Relaxed surfaces of PbCa2F6 (I4/mmm)

Miller indices refer to the conventional cell with roughly a = 3.9 Å, c = 17.0 Å. A slab's termination, or an adsorbate's site, needn't be the most stable one. Unless it was free, the lattice is the bulk crystal's, which may come from another functional.

A (103) slab (8 Ca, 24 F and 4 Pb atoms), relaxed in r2SCAN+rVV10:
36
Lattice="3.9162 0 0 -1.9581 10.3256 0 0 0 26.4727" pbc="T T F"
F 0 2.292 7.616
F 1.958 6.233 7.661
F 0 9.382 7.738
Pb 1.958 3.7 8.27
Ca 0 0.147 8.471
Ca 0 7.185 8.5
F 1.958 1.33 9.202
F 0 4.925 9.231
F 1.958 8.283 9.325
F 1.958 3.802 10.699
F 0 0.156 10.793
F 0 7.099 10.837
Pb 1.958 1.43 11.623
Ca 0 4.917 11.619
Ca 1.958 8.204 11.616
F 0 9.312 12.318
F 1.958 5.949 12.407
F 0 2.783 12.501
F 1.958 8.142 13.972
F 0 4.976 14.065
F 1.958 1.613 14.155
Ca 0 2.722 14.857
Ca 1.958 6.008 14.854
Pb 0 9.495 14.85
F 1.958 3.827 15.636
F 0 0.444 15.68
F 0 7.123 15.774
F 0 2.643 17.148
F 1.958 6.001 17.241
F 0 9.595 17.27
Ca 0 0.452 18.001
Ca 1.958 3.74 17.972
Pb 0 7.226 18.203
F 1.958 1.543 18.735
F 0 4.692 18.812
F 1.958 8.634 18.857

A (001) slab (8 Ca, 24 F and 4 Pb atoms), relaxed in r2SCAN+rVV10:
36
Lattice="5.5383 0 0 0 5.5383 0 0 0 32.0037" pbc="T T F"
Pb 0 0 7.869
F 1.315 1.315 9.091
F 4.223 1.315 9.091
F 1.315 4.223 9.091
F 4.223 4.223 9.091
Ca 2.769 0 10.418
Ca 0 2.769 10.418
F 1.386 1.386 11.755
F 4.153 1.386 11.755
F 1.386 4.153 11.755
F 4.153 4.153 11.755
Ca 0 0 13.089
Ca 2.769 2.769 13.089
F 1.384 1.384 14.428
F 4.154 1.384 14.428
F 1.384 4.154 14.428
F 4.154 4.154 14.428
Pb 2.769 0 16.002
Pb 0 2.769 16.002
F 1.385 1.385 17.576
F 4.154 1.385 17.576
F 1.385 4.154 17.576
F 4.154 4.154 17.576
Ca 0 0 18.915
Ca 2.769 2.769 18.915
F 1.383 1.383 20.249
F 4.155 1.383 20.249
F 1.383 4.155 20.249
F 4.155 4.155 20.249
Ca 2.769 0 21.586
Ca 0 2.769 21.586
F 1.454 1.454 22.913
F 4.084 1.454 22.913
F 1.454 4.084 22.913
F 4.084 4.084 22.913
Pb 2.769 2.769 24.134

A (101) slab (6 Ca, 18 F and 3 Pb atoms), relaxed in r2SCAN+rVV10 with the first 9 atoms held:
27
Lattice="3.9162 0 0 -1.9581 8.7147 0 0 0 25.8678" pbc="T T F"
F 0 5.421 11.326
Pb 1.958 6.955 11.68
F 0 8.488 12.033
F 1.958 2.377 12.634
Ca 0 3.677 12.933
F 1.958 4.981 13.234
F 1.958 8.048 13.941
Ca 1.958 0.638 14.242
F 0 1.938 14.542
F 0 6.182 7.601
Pb 1.958 7.743 7.815
F 1.958 0.384 8.273
F 1.958 3.381 8.955
Ca 0 4.56 9.201
F 1.958 6.031 9.401
F 0 0.096 9.99
Ca 1.958 1.488 10.345
F 0 2.739 10.748
F 0 4.581 15.154
Pb 1.958 6.044 15.654
F 0 7.621 15.865
F 1.958 1.534 16.362
Ca 0 2.848 16.683
F 1.958 4.046 17.132
F 1.958 7.34 17.879
Ca 0 8.616 17.878
F 0 1.216 18.28

A (318) slab (20 Ca, 60 F and 10 Pb atoms), relaxed in r2SCAN+rVV10:
90
Lattice="10.5097 0 0 -4.3779 11.5845 0 0 0 25.7171" pbc="T T F"
F 3.117 2.988 7.547
F 6.575 1.857 7.721
F 4.536 7.109 7.661
F -0.94 3.089 7.799
Pb 7.513 4.042 7.874
Ca 3.633 5.192 7.948
F 0.404 0.677 8.356
Ca 1.086 2.798 8.532
F 1.557 5.047 8.607
F -0.515 11.062 8.696
F 5.256 3.958 8.804
Ca 4.595 1.658 8.852
F 3.053 9.913 8.912
Pb 8.362 0.578 9.075
F -3.31 8.756 9.22
F 7.52 5.657 9.521
Ca -2.692 10.903 9.605
F 0.086 7.496 9.747
Pb 4.773 8.34 9.717
F 2.473 1.543 9.818
F 7.852 3.082 9.89
Ca 0.919 9.665 9.894
F 6.103 0.336 10.014
F 3.713 5.947 10.039
F 5.561 10.667 10.364
Ca -2.049 7.393 10.544
F 0.749 3.518 10.702
Ca 1.456 5.921 10.757
F -1.264 9.566 10.843
F 2.377 8.131 10.918
F 4.571 2.439 11.044
Pb 5.522 4.752 11.238
F 8.605 1.138 11.424
F 6.293 7.085 11.454
F -0.83 5.659 11.667
Ca -1.277 3.39 11.775
F -2.794 11.561 11.838
Ca 2.369 2.2 12.037
F 3.063 4.432 12.1
F 0.914 10.316 12.113
Pb 6.11 1.067 12.421
F 4.791 9.079 12.534
Ca 5.544 11.269 12.64
F 7.19 3.444 12.714
F -2.04 7.876 12.815
F 0.146 1.999 12.902
F 1.425 6.431 13.003
Ca -1.307 10.191 13.077
F 3.824 0.797 13.183
Pb 2.505 8.808 13.296
F 5.552 5.444 13.617
F 3.324 11.144 13.604
Ca 6.247 7.675 13.68
Ca -0.618 6.485 13.942
F -3.478 9.899 13.879
F -1.064 4.216 14.05
F 2.322 2.79 14.263
F 0.01 8.738 14.294
Pb 3.094 5.124 14.479
F 4.044 7.436 14.673
F 6.238 1.745 14.799
F 9.879 0.309 14.874
Ca 7.16 3.954 14.96
F 7.867 6.357 15.015
Ca 0.155 2.482 15.173
F -1.324 10.793 15.353
F 4.902 3.928 15.678
F 2.512 9.539 15.703
Ca 7.697 0.211 15.823
F 0.763 6.793 15.828
F 6.143 8.332 15.899
Pb 3.843 1.535 16
F 8.529 2.38 15.97
Ca -3.58 10.557 16.112
F 1.096 4.218 16.197
F 1.416 1.119 16.497
Pb 0.253 9.297 16.642
F 1.185 11.546 16.805
F 3.36 5.917 16.913
Ca 4.02 8.218 16.865
F 4.752 10.398 17.021
F 7.059 4.828 17.11
Ca 7.53 7.077 17.185
F -2.299 9.199 17.361
Ca 4.982 4.684 17.769
Pb 1.102 5.833 17.843
F -0.954 6.786 17.918
F 2.04 8.018 17.997
F 4.08 2.766 18.056
F 5.498 6.887 18.17

A (102) slab (12 Ca, 36 F and 6 Pb atoms), relaxed in r2SCAN+rVV10 with the first 24 atoms held:
54
Lattice="3.9162 0 0 0 18.7027 0 0 0 26.1487" pbc="T T F"
Ca 0 5.066 10.966
F 0 0.609 11.066
F 0 9.96 11.066
F 1.958 6.282 11.526
F 1.958 15.634 11.526
Ca 1.958 1.825 11.627
F 0 3.036 12.185
F 0 12.387 12.185
Pb 0 17.063 12.185
Ca 1.958 13.598 12.744
F 1.958 9.14 12.844
F 1.958 18.492 12.844
F 0 5.462 13.304
F 0 14.814 13.304
Ca 0 10.356 13.405
F 1.958 2.216 13.963
Pb 1.958 6.891 13.963
F 1.958 11.567 13.963
Ca 0 3.426 14.522
F 0 8.32 14.622
F 0 17.672 14.622
F 1.958 4.642 15.082
F 1.958 13.994 15.082
Ca 1.958 0.185 15.183
F 0 2.218 7.448
F 1.958 17.192 8.041
Ca 1.958 3.304 8.262
Pb 0 18.625 8.557
F 0 4.482 8.705
F 0 14.019 8.726
F 1.958 10.895 9.216
F 1.958 1.308 9.317
Ca 1.958 15.201 9.269
F 0 16.504 9.775
F 0 7.194 9.92
Ca 0 11.991 9.888
Pb 1.958 8.564 10.354
F 1.958 3.8 10.459
F 1.958 13.213 10.476
F 0 1.451 15.69
F 0 10.741 15.673
Pb 0 15.39 15.794
F 1.958 16.76 16.228
Ca 1.958 11.963 16.261
F 1.958 7.45 16.374
F 0 3.943 16.831
Ca 0 8.753 16.879
F 0 13.059 16.933
F 1.958 0.769 17.444
F 1.958 9.935 17.423
Pb 1.958 5.329 17.591
Ca 0 1.947 17.886
F 0 6.762 18.107
F 1.958 3.033 18.701

A (215) slab (14 Ca, 42 F and 7 Pb atoms), relaxed in r2SCAN+rVV10:
63
Lattice="8.7569 0 0 -4.3784 9.5542 0 0 0 25.8023" pbc="T T F"
F 1.825 1.475 7.299
F -1.456 4.747 7.55
F 4.275 7.853 7.944
Ca -2.725 6.425 8.029
Pb 3.255 3.04 8.093
F 1.855 4.868 8.313
F -1.841 8.297 8.722
Ca 0.806 0.257 8.873
F 7.784 1.696 8.918
F 4.365 5.335 8.994
Ca 2.624 6.962 9.34
Pb -0.203 3.997 9.423
F 1.017 8.603 9.484
F 1.829 2.33 9.735
F -1.768 5.899 9.987
F 4.431 2.476 10.124
F 3.556 8.937 10.309
Ca 6.215 0.962 10.407
F 0.846 6.171 10.602
Ca -0.804 7.89 10.768
F -2.617 9.431 11.013
F 6.988 3.012 11.227
Pb 5.253 4.752 11.344
F 3.52 6.55 11.406
F 4.406 0.312 11.753
Ca 2.595 1.841 11.892
F 0.859 3.436 12.037
F -2.652 6.973 12.237
Ca 4.38 8.564 12.428
F 7.023 0.639 12.534
F 3.523 3.749 12.814
Pb 1.751 5.618 12.901
F -0.02 7.487 12.988
F 0.859 1.043 13.268
Ca -0.877 2.673 13.374
F 6.155 4.264 13.565
F 2.644 7.801 13.765
Ca 0.908 9.396 13.91
F 3.475 1.37 14.05
F -0.018 4.686 14.396
Pb -1.751 6.485 14.459
F -3.485 8.224 14.575
F 6.119 1.806 14.789
Ca 4.307 3.347 15.035
F 2.657 5.065 15.2
Ca 1.666 0.721 15.396
F -0.053 2.3 15.493
F -0.928 8.76 15.678
F 5.271 5.337 15.815
F 1.674 8.907 16.067
F 2.485 2.633 16.319
Pb 3.706 7.24 16.379
Ca 0.879 4.274 16.462
F -0.862 5.901 16.808
Ca 7.075 1.426 16.93
F -4.281 9.54 16.884
F 5.343 2.939 17.08
F 1.648 6.369 17.489
Pb 0.248 8.196 17.709
Ca 6.227 4.812 17.773
F -0.772 3.383 17.859
F 4.958 6.49 18.252
F 6.056 0.207 18.503

A (314) slab (18 Ca, 54 F and 9 Pb atoms), relaxed in r2SCAN+rVV10:
81
Lattice="8.932 0 0 1.717 12.2645 0 0 0 25.7199" pbc="T T F"
F 2.447 7.282 6.803
F 4.249 0.938 7.68
F 1.827 3.952 7.823
Ca 3.24 5.622 7.957
Pb 9.805 8.548 8.019
F 7.947 7.154 8.333
F 9.048 11.979 8.308
Ca 6.926 11.544 8.702
Ca 2.864 2.077 8.938
F 4.294 3.919 8.883
F 5.318 9.869 8.854
F 1.275 0.368 9.017
Pb 8.819 4.848 9.221
F 1.682 6.676 9.252
F 7.923 9.539 9.418
F 7.06 3.351 9.563
F 4.419 6.593 9.605
Ca 6.247 7.98 9.782
Pb 8.151 1.114 9.992
F 2.066 9.16 9.953
F 3.64 0.112 10.127
F 1.069 2.96 10.216
Ca 3.726 10.785 10.203
F 6.945 5.898 10.637
F 7.873 12.056 10.768
Ca 5.354 4.156 10.864
F 3.621 2.604 11.115
Ca 2.789 7.181 11.287
F 4.453 8.759 11.258
F 0.905 5.382 11.374
F 1.943 11.601 11.413
Pb 8.897 10.079 11.75
F 6.146 2.249 11.899
F 7.019 8.42 11.878
F 3.597 5.2 12.099
Ca 4.494 0.631 12.166
F 4.501 11.237 12.341
Ca 1.86 3.446 12.355
F 9.063 1.855 12.607
F 1.117 7.957 12.627
Pb 8.073 6.373 12.86
F 6.098 4.789 13.092
F 7.084 10.89 13.113
F 2.714 1.508 13.379
Ca 5.355 9.299 13.364
F 3.618 7.546 13.621
Ca 2.721 12.114 13.554
F 9.128 4.325 13.842
F 10 10.496 13.82
Pb 7.25 2.666 13.97
F 5.272 1.144 14.307
F 6.31 7.364 14.346
Ca 4.426 5.565 14.433
F 2.762 3.986 14.462
F 3.594 10.142 14.605
Ca 1.861 8.589 14.856
F 8.274 0.689 14.952
F 9.202 6.848 15.083
Ca 3.489 1.96 15.517
F 6.146 9.785 15.504
F 1.858 0.369 15.593
Pb 7.996 11.631 15.728
F 5.149 3.585 15.767
Ca 0.968 4.765 15.938
F 2.796 6.153 16.114
F 9.087 9.394 16.156
F 8.223 3.206 16.302
F 5.533 6.069 16.468
Pb 7.328 7.897 16.499
F 4.223 0.113 16.702
F 2.921 8.826 16.837
Ca 4.351 10.668 16.782
F 1.897 2.876 16.866
Ca 0.289 1.201 17.018
F 7.099 0.767 17.412
F 8.199 5.592 17.387
Pb 6.342 4.197 17.701
Ca 3.975 7.123 17.763
F 5.388 8.794 17.897
F 2.966 11.807 18.04
F 4.768 5.463 18.917

A (310) slab (18 Ca, 54 F and 9 Pb atoms), relaxed in r2SCAN+rVV10:
81
Lattice="10.5097 0 0 3.2132 10.0064 0 0 0 26.1657" pbc="T T F"
F 1.365 2.565 7.694
F 4.263 5.403 7.75
F 9.608 8.884 7.704
Pb 0.339 0.465 7.984
Ca 4.547 3.354 8.415
Ca 9.636 6.874 8.463
F 6.674 2.697 8.56
F 9.416 4.605 8.658
F 5.507 9.509 8.702
F 4.527 1.188 8.898
F 11.63 6.065 8.947
F 8.899 0.735 9.227
Pb 5.156 7.083 9.232
Ca 6.632 0.442 9.295
F 3.162 8.36 9.396
Ca 11.424 3.823 9.465
F 7.912 6.633 9.834
F 0.915 1.422 9.985
F 3.035 3.155 10.045
F 5.324 4.608 10.132
F 10.246 8.206 10.214
Pb 7.691 4.037 10.358
Ca 3.091 0.665 10.561
Ca 12.227 7.221 10.778
F 7.351 1.669 11.215
F 9.974 3.421 11.203
F 3.882 6.522 11.187
F 6.252 8.362 11.169
F 8.445 9.985 11.206
F 1.651 5.01 11.388
Pb 9.732 1.038 11.784
Ca 8.49 7.73 11.834
Ca 3.851 4.282 11.947
F 1.62 0.408 12.415
F 3.801 2.018 12.397
F 8.472 5.415 12.409
F 10.647 6.962 12.532
F 12.81 8.578 12.485
F 6.033 3.63 12.568
Ca 5.997 1.312 13.032
Ca 10.645 4.692 13.134
Pb 4.673 8.005 13.083
F 10.608 2.373 13.598
F 9.208 9.048 13.634
F 7.045 7.432 13.681
F 8.17 0.589 13.757
F 2.33 3.986 13.769
F 4.512 5.595 13.75
Ca 2.281 1.722 14.219
Ca 11.364 8.28 14.331
Pb 6.909 4.966 14.381
F 4.481 0.994 14.777
F 6.667 2.583 14.963
F 9.29 4.334 14.951
F 11.41 6.025 14.96
F 3.093 7.648 14.997
F 5.463 9.489 14.979
Ca 7.628 8.789 15.387
Ca 3.04 5.339 15.605
Pb 8.951 1.966 15.808
F 0.808 1.396 16.033
F 9.609 7.804 15.952
F 3.097 2.849 16.121
F 5.217 4.581 16.181
F 11.943 9.377 16.331
Ca 5.217 2.181 16.701
F 6.183 7.651 16.77
F 7.742 5.269 16.939
Ca 10.01 5.562 16.871
Pb 4.189 8.927 16.933
F 8.224 9.945 17.219
F 1.605 4.816 17.268
F 7.226 1.399 17.507
F 3.838 6.502 17.464
F 9.967 3.307 17.606
Ca 10.219 9.136 17.703
Ca 1.585 2.65 17.751
Pb 5.792 5.539 18.182
F 1.869 0.601 18.416
F 4.767 3.439 18.472
F 10.247 7.126 18.462
